Relaxed structures: Fm-3m CoSi2(110) on Pmc21 AlGaN2(010) [wurtzite (10-10)]

4 cells of CoSi2(110) on 5 of AlGaN2(010), with [001] along [001]; the film is strained by +4.6% and −4.2% in the plane and +0.6% along its normal. The learned potential PET-MAD placed the film on the substrate, for up to three pairs of terminations. DFT then relaxed up to 6 Å on each side of the interface, with the rest of the substrate held and the rest of the film rigid, and the same atoms of each slab alone.

The interface (40 Al, 28 Co, 40 Ga, 80 N and 56 Si atoms), relaxed in r2SCAN+rVV10:
244
Lattice="0 5.0877 0 -15.7073 0 0 0 0 46.08" pbc="T T F"
N -12.566 1.965 6.526
N -9.424 1.965 6.526
N -6.283 1.965 6.526
N -3.141 1.965 6.526
N 0 1.965 6.526
Ga -12.566 0.17 6.74
Ga -9.425 0.17 6.74
Ga -6.283 0.17 6.74
Ga -3.142 0.17 6.74
Ga 0 0.17 6.74
Al -14.135 2.531 7.289
Al -10.994 2.531 7.289
Al -7.853 2.531 7.289
Al -4.711 2.531 7.289
Al -1.57 2.531 7.289
N -14.136 4.422 7.395
N -10.995 4.422 7.395
N -7.853 4.422 7.395
N -4.712 4.422 7.395
N -1.57 4.422 7.395
N -14.137 1.895 9.13
N -10.995 1.895 9.13
N -7.854 1.895 9.13
N -4.713 1.895 9.13
N -1.571 1.895 9.13
Al -14.136 0.012 9.214
Al -10.995 0.012 9.214
Al -7.854 0.012 9.214
Al -4.712 0.012 9.214
Al -1.571 0.012 9.214
N -12.566 4.499 10.04
N -9.425 4.499 10.04
N -6.283 4.499 10.04
N -3.142 4.499 10.04
N 0 4.499 10.04
Ga -12.566 2.53 10.058
Ga -9.425 2.53 10.058
Ga -6.283 2.53 10.058
Ga -3.142 2.53 10.058
Ga -0.001 2.53 10.058
Ga -12.566 0.002 11.898
Ga -9.424 0.002 11.898
Ga -6.283 0.002 11.898
Ga -3.142 0.002 11.898
Ga 0 0.002 11.898
N -12.566 1.963 11.927
N -9.424 1.963 11.927
N -6.283 1.963 11.927
N -3.142 1.963 11.927
N 0 1.963 11.927
Al -14.137 2.544 12.799
Al -10.995 2.544 12.799
Al -7.854 2.544 12.799
Al -4.712 2.544 12.799
Al -1.571 2.544 12.799
N -14.137 4.433 12.836
N -10.995 4.433 12.836
N -7.854 4.433 12.836
N -4.712 4.433 12.836
N -1.571 4.433 12.836
Al -14.137 0 14.601
Al -10.995 0 14.601
Al -7.854 0 14.601
Al -4.712 0 14.601
Al -1.571 0 14.601
N -14.137 1.889 14.564
N -10.995 1.889 14.564
N -7.854 1.889 14.564
N -4.712 1.889 14.564
N -1.571 1.889 14.564
Ga -12.566 2.546 15.502
Ga -9.424 2.546 15.502
Ga -6.283 2.546 15.502
Ga -3.142 2.546 15.502
Ga 0 2.546 15.502
N -12.566 4.507 15.473
N -9.424 4.507 15.473
N -6.283 4.507 15.473
N -3.142 4.507 15.473
N 0 4.507 15.473
Ga -12.566 0.002 17.333
Ga -9.424 0.002 17.333
Ga -6.283 0.002 17.333
Ga -3.142 0.002 17.333
Ga 0 0.002 17.333
N -12.566 1.963 17.362
N -9.424 1.963 17.362
N -6.283 1.963 17.362
N -3.142 1.963 17.362
N 0 1.963 17.362
Al -14.137 2.544 18.234
Al -10.995 2.544 18.234
Al -7.854 2.544 18.234
Al -4.712 2.544 18.234
Al -1.571 2.544 18.234
N -14.137 4.433 18.271
N -10.995 4.433 18.271
N -7.854 4.433 18.271
N -4.712 4.433 18.271
N -1.571 4.433 18.271
Al -14.137 0 20.036
Al -10.995 0 20.036
Al -7.854 0 20.036
Al -4.712 0 20.036
Al -1.571 0 20.036
N -14.137 1.889 19.999
N -10.995 1.889 19.999
N -7.854 1.889 19.999
N -4.712 1.889 19.999
N -1.571 1.889 19.999
Ga -12.566 2.546 20.937
Ga -9.424 2.546 20.937
Ga -6.283 2.546 20.937
Ga -3.142 2.546 20.937
Ga 0 2.546 20.937
N -12.566 4.507 20.908
N -9.424 4.507 20.908
N -6.283 4.507 20.908
N -3.142 4.507 20.908
N 0 4.507 20.908
Ga -6.282 0.006 22.772
Ga -3.141 0.004 22.771
Ga -0.001 0.006 22.772
N -12.575 1.955 22.774
N -9.415 1.955 22.774
N -6.275 1.958 22.766
N -3.141 1.961 22.78
N -0.007 1.958 22.766
Ga -12.579 5.082 22.794
Ga -9.411 5.082 22.794
Al -14.156 2.54 23.631
Al -10.995 2.529 23.617
Al -7.833 2.54 23.631
Al -4.712 2.543 23.652
Al -1.571 2.543 23.652
N -10.995 4.416 23.738
N -4.721 4.432 23.708
N -1.561 4.431 23.708
N -14.159 4.428 23.766
N -7.831 4.428 23.767
N -10.995 1.839 25.341
N -14.158 1.859 25.348
N -7.832 1.859 25.349
N -4.73 1.874 25.379
N -1.552 1.874 25.379
Al -10.995 5.051 25.529
Al -4.67 5.084 25.483
Al -1.612 5.084 25.483
Al -14.195 5.075 25.574
Al -7.795 5.075 25.574
Ga -12.555 2.473 26.282
Ga -9.434 2.473 26.282
N -3.141 4.455 26.337
Ga -15.672 2.429 26.424
Ga -6.318 2.429 26.425
Ga -3.141 2.471 26.435
N -12.594 4.454 26.422
N -9.395 4.454 26.423
N -6.175 4.475 26.583
N -0.107 4.475 26.583
Co -3.141 0.566 28.132
Si -12.9 4.696 28.248
Si -9.089 4.696 28.248
Co -14.979 0.754 28.266
Co -7.01 0.754 28.266
Si -5.193 4.547 28.264
Si -1.089 4.547 28.264
Co -10.994 0.889 28.458
Si -13.03 1.938 28.488
Si -8.959 1.938 28.488
Si -5.019 1.855 28.478
Si -1.262 1.855 28.478
Co -5.084 3.277 30.124
Co -1.198 3.277 30.124
Co -12.975 3.369 30.133
Co -9.014 3.369 30.134
Si -14.927 2.045 30.182
Si -7.062 2.045 30.182
Si -3.141 1.982 30.172
Si -3.141 4.538 30.184
Si -14.959 4.569 30.175
Si -10.994 4.614 30.188
Si -7.03 4.569 30.175
Si -10.994 2.129 30.273
Si -5.107 4.593 32.038
Si -1.174 4.593 32.038
Co -14.922 0.777 32.052
Co -10.994 0.802 32.071
Co -7.066 0.777 32.052
Co -3.14 0.759 32.059
Si -5.098 2.02 32.073
Si -1.183 2.02 32.073
Si -12.973 2.052 32.059
Si -9.015 2.052 32.059
Si -12.954 4.628 32.057
Si -9.035 4.628 32.057
Si -14.921 2.071 33.95
Si -10.994 2.071 33.95
Si -7.067 2.071 33.95
Si -3.14 2.071 33.95
Si -14.921 4.58 33.95
Si -10.994 4.58 33.95
Si -7.067 4.58 33.95
Si -3.14 4.58 33.95
Co -12.957 3.325 33.951
Co -9.03 3.325 33.951
Co -5.103 3.325 33.951
Co -1.177 3.325 33.951
Si -12.957 2.032 35.812
Si -9.03 2.032 35.812
Si -5.104 2.032 35.812
Si -1.177 2.032 35.812
Si -12.957 4.623 35.812
Si -9.03 4.623 35.812
Si -5.103 4.623 35.812
Si -1.177 4.623 35.812
Co -14.922 0.782 35.861
Co -10.995 0.782 35.861
Co -7.068 0.782 35.861
Co -3.142 0.782 35.861
Co -12.962 3.328 37.681
Co -9.036 3.328 37.681
Co -5.109 3.328 37.681
Co -1.182 3.328 37.681
Si -14.924 2.069 37.752
Si -10.997 2.069 37.752
Si -7.07 2.069 37.752
Si -3.143 2.069 37.752
Si -14.924 4.589 37.752
Si -10.997 4.589 37.752
Si -7.071 4.589 37.752
Si -3.144 4.589 37.752
Si -12.964 2.025 39.549
Si -9.038 2.025 39.549
Si -5.111 2.025 39.549
Si -1.184 2.025 39.549
Co -14.93 0.785 39.594
Co -11.003 0.785 39.594
Co -7.076 0.785 39.594
Co -3.15 0.785 39.594
Si -12.965 4.631 39.552
Si -9.039 4.631 39.552
Si -5.112 4.631 39.552
Si -1.185 4.631 39.552

The strained slab of Fm-3m CoSi2(110) alone (28 Co and 56 Si atoms), relaxed in r2SCAN+rVV10:
84
Lattice="0 5.0877 0 -15.7073 0 0 0 0 25.6" pbc="T T F"
Co -14.92 0.791 7.128
Co -10.993 0.791 7.128
Co -7.067 0.791 7.128
Co -3.14 0.791 7.128
Si -12.957 2.025 7.192
Si -9.03 2.025 7.192
Si -5.103 2.025 7.192
Si -1.177 2.025 7.192
Si -12.957 4.644 7.191
Si -9.03 4.644 7.191
Si -5.104 4.644 7.191
Si -1.177 4.644 7.191
Si -14.92 2.072 8.995
Si -10.993 2.072 8.995
Si -7.066 2.072 8.995
Si -3.139 2.072 8.995
Co -12.956 3.335 9.046
Co -9.029 3.335 9.046
Co -5.102 3.335 9.046
Co -1.175 3.335 9.046
Si -14.92 4.597 8.995
Si -10.993 4.597 8.995
Si -7.066 4.597 8.995
Si -3.139 4.597 8.995
Co -14.919 0.79 10.892
Co -10.992 0.79 10.892
Co -7.066 0.79 10.892
Co -3.139 0.79 10.892
Si -12.956 2.037 10.92
Si -9.029 2.037 10.92
Si -5.102 2.037 10.92
Si -1.175 2.037 10.92
Si -12.956 4.631 10.921
Si -9.029 4.631 10.921
Si -5.102 4.631 10.921
Si -1.175 4.631 10.921
Si -14.919 2.079 12.797
Si -10.993 2.079 12.797
Si -7.066 2.079 12.797
Si -3.139 2.079 12.797
Co -12.956 3.333 12.798
Co -9.029 3.333 12.798
Co -5.102 3.333 12.798
Co -1.175 3.333 12.798
Si -14.919 4.588 12.797
Si -10.992 4.588 12.797
Si -7.066 4.588 12.797
Si -3.139 4.588 12.797
Co -14.921 0.79 14.709
Co -10.994 0.79 14.709
Co -7.067 0.79 14.709
Co -3.14 0.79 14.709
Si -12.956 2.04 14.66
Si -9.029 2.04 14.66
Si -5.102 2.04 14.66
Si -1.175 2.04 14.66
Si -12.956 4.631 14.659
Si -9.029 4.631 14.659
Si -5.102 4.631 14.659
Si -1.175 4.631 14.659
Co -12.961 3.336 16.529
Co -9.034 3.336 16.529
Co -5.107 3.336 16.529
Co -1.18 3.336 16.529
Si -14.922 2.077 16.599
Si -10.995 2.077 16.599
Si -7.069 2.077 16.599
Si -3.142 2.077 16.599
Si -14.923 4.597 16.6
Si -10.996 4.597 16.6
Si -7.069 4.597 16.6
Si -3.142 4.597 16.6
Co -14.928 0.793 18.442
Co -11.002 0.793 18.442
Co -7.075 0.793 18.442
Co -3.148 0.793 18.442
Si -12.963 2.033 18.397
Si -9.036 2.033 18.397
Si -5.109 2.033 18.397
Si -1.182 2.033 18.397
Si -12.964 4.639 18.4
Si -9.037 4.639 18.4
Si -5.11 4.639 18.4
Si -1.183 4.639 18.4
